Relaxed structures: I4/mmm Y2BiO2(001) on Fm-3m TiN(100)

5 cells of Y2BiO2(001) on 8 of TiN(100), with [120] along [001]; the film is strained by −1.8% and −1.8% in the plane and +1.3% along its normal. The learned potential PET-MAD placed the film on the substrate, for up to three pairs of terminations. DFT then relaxed up to 6 Å on each side of the interface, with the rest of the substrate held and the rest of the film rigid, and the same atoms of each slab alone.

The interface (10 Bi, 48 N, 20 O, 48 Ti and 20 Y atoms), relaxed in r2SCAN+rVV10:
146
Lattice="5.9858 5.9858 0 -5.9858 5.9858 0 0 0 38.4" pbc="T T F"
N -2.991 2.993 6.924
N 0.001 2.993 6.924
N -5.984 5.985 6.924
N -2.992 5.985 6.924
N 0.001 5.985 6.924
N 2.994 5.985 6.924
N -2.992 8.978 6.924
N 0.001 8.978 6.924
Ti -1.496 4.487 7.106
Ti 1.496 4.487 7.106
Ti -4.489 7.48 7.106
Ti -1.496 7.48 7.106
Ti 1.496 7.48 7.106
Ti 4.489 7.48 7.106
Ti -1.496 10.473 7.106
Ti 1.496 10.473 7.106
Ti -0.002 2.991 9.107
Ti 2.991 2.991 9.107
N -1.497 4.488 9.087
N 1.496 4.488 9.087
Ti -2.995 5.984 9.107
Ti -0.002 5.984 9.107
Ti 2.991 5.984 9.107
Ti 5.984 5.984 9.107
N -4.49 7.481 9.087
N -1.497 7.481 9.087
N 1.496 7.481 9.087
N 4.489 7.481 9.087
Ti -0.002 8.977 9.107
Ti 2.991 8.977 9.107
N -1.497 10.473 9.087
N 1.496 10.473 9.087
Ti 1.494 1.496 11.187
N -0.001 2.992 11.217
N 2.992 2.992 11.217
Ti -1.499 4.489 11.187
Ti 1.494 4.489 11.187
Ti 4.487 4.489 11.187
N -2.993 5.984 11.217
N -0.001 5.984 11.217
N 2.992 5.984 11.217
N 5.985 5.984 11.217
Ti -1.499 7.482 11.187
Ti 1.494 7.482 11.187
Ti 4.487 7.482 11.187
N -0.001 8.977 11.217
N 2.992 8.977 11.217
Ti 1.494 10.475 11.187
N -1.496 1.498 13.279
N 1.492 1.503 13.297
Ti -0.022 2.998 13.342
N -1.499 4.492 13.283
N 1.498 4.485 13.294
N 4.484 4.484 13.291
Ti -2.994 5.971 13.339
Ti -0.002 5.985 13.333
Ti 2.994 5.999 13.33
Ti 5.975 5.978 13.337
N -1.509 7.48 13.292
N 1.491 7.478 13.266
Ti 0.005 8.976 13.326
Ti 2.983 8.98 13.313
N 1.488 10.481 13.275
Ti 2.995 3 13.352
Ti 1.485 7.454 15.348
Ti -1.469 1.511 15.37
Ti 1.493 1.524 15.422
N -0.01 3.012 15.444
Ti -1.498 4.518 15.378
Ti 1.513 4.467 15.404
N -3.019 5.983 15.439
N -0.001 5.983 15.422
N 3.002 5.993 15.41
N 5.972 5.994 15.433
Ti -1.536 7.471 15.401
N -0.007 8.963 15.403
N 2.978 8.985 15.368
Ti -1.51 10.458 15.394
Ti 1.455 10.501 15.366
N -2.992 8.976 15.477
Ti 0.03 8.909 17.343
Ti 2.938 8.994 17.28
Ti -0.066 3.052 17.413
Ti -3.06 5.933 17.404
Ti 0.032 5.986 17.372
Ti 5.952 5.989 17.392
Ti 3.037 6.056 17.353
Ti -2.968 8.981 17.461
N 1.518 7.473 17.646
N 1.453 1.513 17.726
N -1.52 1.56 17.726
N 1.532 4.526 17.743
N -1.499 7.431 17.735
N 1.436 10.447 17.699
N -1.546 4.509 17.754
N -1.47 10.461 17.765
Y 0.974 1.645 20.137
Y -2.585 2.85 20.125
Y 2.078 5.189 20.119
Y -1.466 6.486 20.105
Y -0.294 10.105 20.099
O 2.734 7.042 21.137
O 1.549 9.45 21.123
O -0.847 2.26 21.217
O 1.529 3.445 21.236
O -2.048 4.655 21.19
O 3.91 4.659 21.202
O -5.656 5.854 21.207
O 0.327 5.858 21.179
O -3.242 7.043 21.215
O -0.854 8.274 21.165
Y 0.95 7.669 22.321
Y -0.271 4.068 22.391
Y -3.849 5.228 22.361
Y 4.506 6.451 22.373
Y -2.639 8.848 22.388
Bi 0.935 1.664 24.557
Bi -2.656 2.861 24.557
Bi 2.132 5.256 24.557
Bi -1.459 6.453 24.557
Bi -0.262 10.044 24.557
Y -0.27 4.061 26.8
Y -3.862 5.258 26.8
Y 4.518 6.455 26.8
Y 0.927 7.652 26.8
Y -2.665 8.849 26.8
O -0.866 2.265 27.906
O 1.527 3.462 27.907
O -2.064 4.659 27.907
O 3.923 4.66 27.906
O -5.656 5.856 27.907
O 0.331 5.857 27.906
O -3.26 7.054 27.906
O 2.724 7.054 27.907
O -0.867 8.251 27.907
O 1.528 9.448 27.906
Y 0.928 1.666 29.066
Y -2.664 2.864 29.066
Y 2.125 5.258 29.066
Y -1.466 6.455 29.066
Y -0.269 10.047 29.066
Bi -0.275 4.062 31.523
Bi -3.866 5.259 31.523
Bi 4.514 6.457 31.523
Bi 0.923 7.654 31.523
Bi -2.669 8.851 31.523

The strained slab of I4/mmm Y2BiO2(001) alone (10 Bi, 20 O and 20 Y atoms), relaxed in r2SCAN+rVV10:
50
Lattice="5.9858 5.9858 0 -5.9858 5.9858 0 0 0 25.6" pbc="T T F"
Y 0.9 1.678 7.13
Y -2.691 2.874 7.13
Y 2.097 5.269 7.131
Y -1.493 6.466 7.131
Y -0.297 10.057 7.131
O -0.895 2.276 8.156
O 1.499 3.472 8.155
O -2.092 4.67 8.155
O 3.893 4.67 8.155
O -5.684 5.867 8.154
O 0.302 5.868 8.155
O -3.29 7.065 8.154
O 2.696 7.064 8.155
O -0.895 8.261 8.156
O 1.499 9.459 8.154
Y -0.297 4.072 9.389
Y -3.888 5.269 9.388
Y 4.492 6.466 9.389
Y 0.901 7.663 9.389
Y -2.691 8.86 9.389
Bi 0.901 1.675 11.492
Bi -2.691 2.872 11.492
Bi 2.098 5.267 11.492
Bi -1.494 6.464 11.492
Bi -0.296 10.055 11.492
Y -0.305 4.072 13.736
Y -3.896 5.269 13.736
Y 4.484 6.466 13.736
Y 0.892 7.663 13.736
Y -2.699 8.86 13.736
O -0.9 2.276 14.842
O 1.493 3.473 14.843
O -2.099 4.67 14.843
O 3.888 4.671 14.842
O -5.69 5.867 14.843
O 0.297 5.868 14.842
O -3.295 7.065 14.842
O 2.69 7.065 14.843
O -0.902 8.262 14.843
O 1.494 9.459 14.842
Y 0.893 1.677 16.002
Y -2.698 2.874 16.002
Y 2.09 5.269 16.002
Y -1.501 6.466 16.002
Y -0.304 10.057 16.002
Bi -0.309 4.073 18.459
Bi -3.9 5.27 18.459
Bi 4.48 6.467 18.459
Bi 0.888 7.665 18.459
Bi -2.703 8.862 18.459

The interface (10 Bi, 48 N, 20 O, 48 Ti and 20 Y atoms), relaxed in r2SCAN+rVV10:
146
Lattice="5.9858 5.9858 0 -5.9858 5.9858 0 0 0 38.4" pbc="T T F"
N -2.991 2.993 6.816
N 0.001 2.993 6.816
N -5.984 5.985 6.816
N -2.992 5.985 6.816
N 0.001 5.985 6.816
N 2.994 5.985 6.816
N -2.992 8.978 6.816
N 0.001 8.978 6.816
Ti -1.496 4.487 6.998
Ti 1.496 4.487 6.998
Ti -4.489 7.48 6.998
Ti -1.496 7.48 6.998
Ti 1.496 7.48 6.998
Ti 4.489 7.48 6.998
Ti -1.496 10.473 6.998
Ti 1.496 10.473 6.998
Ti -0.002 2.991 8.999
Ti 2.991 2.991 8.999
N -1.497 4.488 8.979
N 1.496 4.488 8.979
Ti -2.995 5.984 8.999
Ti -0.002 5.984 8.999
Ti 2.991 5.984 8.999
Ti 5.984 5.984 8.999
N -4.49 7.481 8.979
N -1.497 7.481 8.979
N 1.496 7.481 8.979
N 4.489 7.481 8.979
Ti -0.002 8.977 8.999
Ti 2.991 8.977 8.999
N -1.497 10.473 8.979
N 1.496 10.473 8.979
Ti 1.494 1.496 11.079
N -0.001 2.992 11.109
N 2.992 2.992 11.109
Ti -1.499 4.489 11.079
Ti 1.494 4.489 11.079
Ti 4.487 4.489 11.079
N -2.993 5.984 11.109
N -0.001 5.984 11.109
N 2.992 5.984 11.109
N 5.985 5.984 11.109
Ti -1.499 7.482 11.079
Ti 1.494 7.482 11.079
Ti 4.487 7.482 11.079
N -0.001 8.977 11.109
N 2.992 8.977 11.109
Ti 1.494 10.475 11.079
Ti 0 0.014 13.227
N 1.492 1.497 13.175
Ti -2.974 2.998 13.238
Ti 0.007 2.981 13.233
Ti 2.97 2.99 13.233
N -1.499 4.489 13.19
N 1.49 4.49 13.188
Ti -3.013 5.994 13.234
Ti -0.008 5.966 13.244
Ti 3.006 5.966 13.235
N -1.496 7.483 13.189
N 1.493 7.482 13.192
N 4.485 7.481 13.181
Ti -0.01 9 13.239
N -1.497 10.471 13.183
N 1.495 10.472 13.187
N -0.008 2.994 15.35
Ti -1.521 4.523 15.324
Ti 1.487 4.539 15.317
N 5.98 5.983 15.341
Ti -4.474 7.468 15.29
Ti -1.457 7.475 15.325
Ti 1.485 7.48 15.336
Ti 4.427 7.476 15.305
Ti 1.515 10.432 15.316
Ti -1.5 10.454 15.311
N -2.991 2.992 15.372
N 2.985 2.99 15.358
N -2.999 5.991 15.368
N -0.006 5.986 15.369
N 2.987 5.977 15.354
N 0.002 8.98 15.363
Ti -0.016 0.022 17.336
Ti 0.009 2.989 17.348
N 1.453 1.508 17.35
Ti -2.942 2.971 17.447
N -4.478 4.51 17.421
N -1.505 4.498 17.44
N 1.475 4.473 17.445
Ti 2.983 5.938 17.434
Ti -3.045 6.009 17.433
Ti -0.038 5.994 17.447
N 4.495 7.45 17.381
N -1.505 7.504 17.415
N 1.507 7.477 17.434
Ti -3.008 8.948 17.381
Ti 0.026 9.02 17.435
N -1.489 10.457 17.405
Bi -1.914 2.543 20.382
Bi 3.217 5.516 20.362
Bi -0.354 6.349 20.43
Bi -3.747 7.253 20.372
Bi 0.541 9.392 20.381
Y 0.739 3.795 22.646
Y -2.87 4.977 22.7
Y 5.514 6.169 22.665
Y -1.66 8.542 22.731
Y 1.917 7.387 22.775
O 0.136 1.996 23.775
O 2.515 3.19 23.81
O -1.05 4.376 23.803
O -4.671 5.576 23.824
O -1.07 10.372 23.829
O 1.327 5.558 23.853
O -2.268 6.755 23.879
O 3.741 6.775 23.871
O 0.116 7.969 23.915
O 2.523 9.188 23.89
Y -1.642 2.591 24.948
Y -4.078 7.379 24.934
Y 3.127 4.972 24.959
Y -0.471 6.149 24.979
Y 0.716 9.786 24.982
Bi 0.722 3.775 27.201
Bi -2.87 4.973 27.201
Bi 5.51 6.17 27.201
Bi 1.919 7.367 27.201
Bi -1.673 8.564 27.201
Y -1.675 2.584 29.301
Y 3.114 4.978 29.301
Y -0.478 6.175 29.301
Y -4.069 7.372 29.301
Y 0.719 9.767 29.301
O 0.123 1.985 30.537
O 2.517 3.183 30.539
O -1.075 4.38 30.539
O -4.666 5.577 30.539
O 1.32 5.576 30.537
O -2.271 6.773 30.537
O 3.714 6.774 30.539
O 0.123 7.971 30.539
O 2.517 9.168 30.537
O -1.074 10.365 30.537
Y 0.721 3.782 31.556
Y -2.87 4.979 31.556
Y 5.51 6.176 31.556
Y 1.919 7.373 31.556
Y -1.673 8.57 31.556

The strained slab of I4/mmm Y2BiO2(001) alone (10 Bi, 20 O and 20 Y atoms), relaxed in r2SCAN+rVV10:
50
Lattice="5.9858 5.9858 0 -5.9858 5.9858 0 0 0 25.6" pbc="T T F"
Bi -0.728 6.486 7.118
Bi 3.622 8.164 7.109
Bi 0.668 9.306 7.144
Bi 3.089 5.094 7.257
Bi -3.737 7.199 7.261
Y 0.698 3.69 9.56
Y -2.978 4.87 9.6
Y 5.399 6.034 9.59
Y 1.816 7.253 9.708
Y -1.755 8.462 9.683
O 0.044 1.881 10.665
O -1.14 4.266 10.672
O -4.766 5.454 10.745
O 2.423 3.083 10.788
O 1.226 5.439 10.796
O -2.37 6.644 10.801
O 3.645 6.659 10.806
O 0.023 7.853 10.846
O 2.434 9.068 10.801
O -1.152 10.268 10.797
Y -1.723 2.489 11.843
Y 3.034 4.868 11.914
Y -0.581 6.028 11.894
Y -4.181 7.256 11.855
Y 0.642 9.668 11.915
Bi 0.633 3.666 14.131
Bi -2.959 4.863 14.131
Bi 5.421 6.06 14.131
Bi 1.83 7.257 14.131
Bi -1.762 8.454 14.131
Y -1.764 2.474 16.23
Y 3.025 4.868 16.23
Y -0.567 6.065 16.23
Y -4.158 7.263 16.23
Y 0.63 9.657 16.23
O 0.034 1.875 17.466
O 2.428 3.073 17.468
O -1.164 4.27 17.468
O -4.755 5.468 17.468
O 1.231 5.466 17.466
O -2.36 6.664 17.466
O 3.625 6.665 17.468
O 0.034 7.862 17.468
O 2.428 9.058 17.466
O -1.163 10.255 17.466
Y 0.632 3.672 18.485
Y -2.959 4.869 18.485
Y 5.421 6.066 18.485
Y 1.829 7.263 18.485
Y -1.762 8.461 18.485
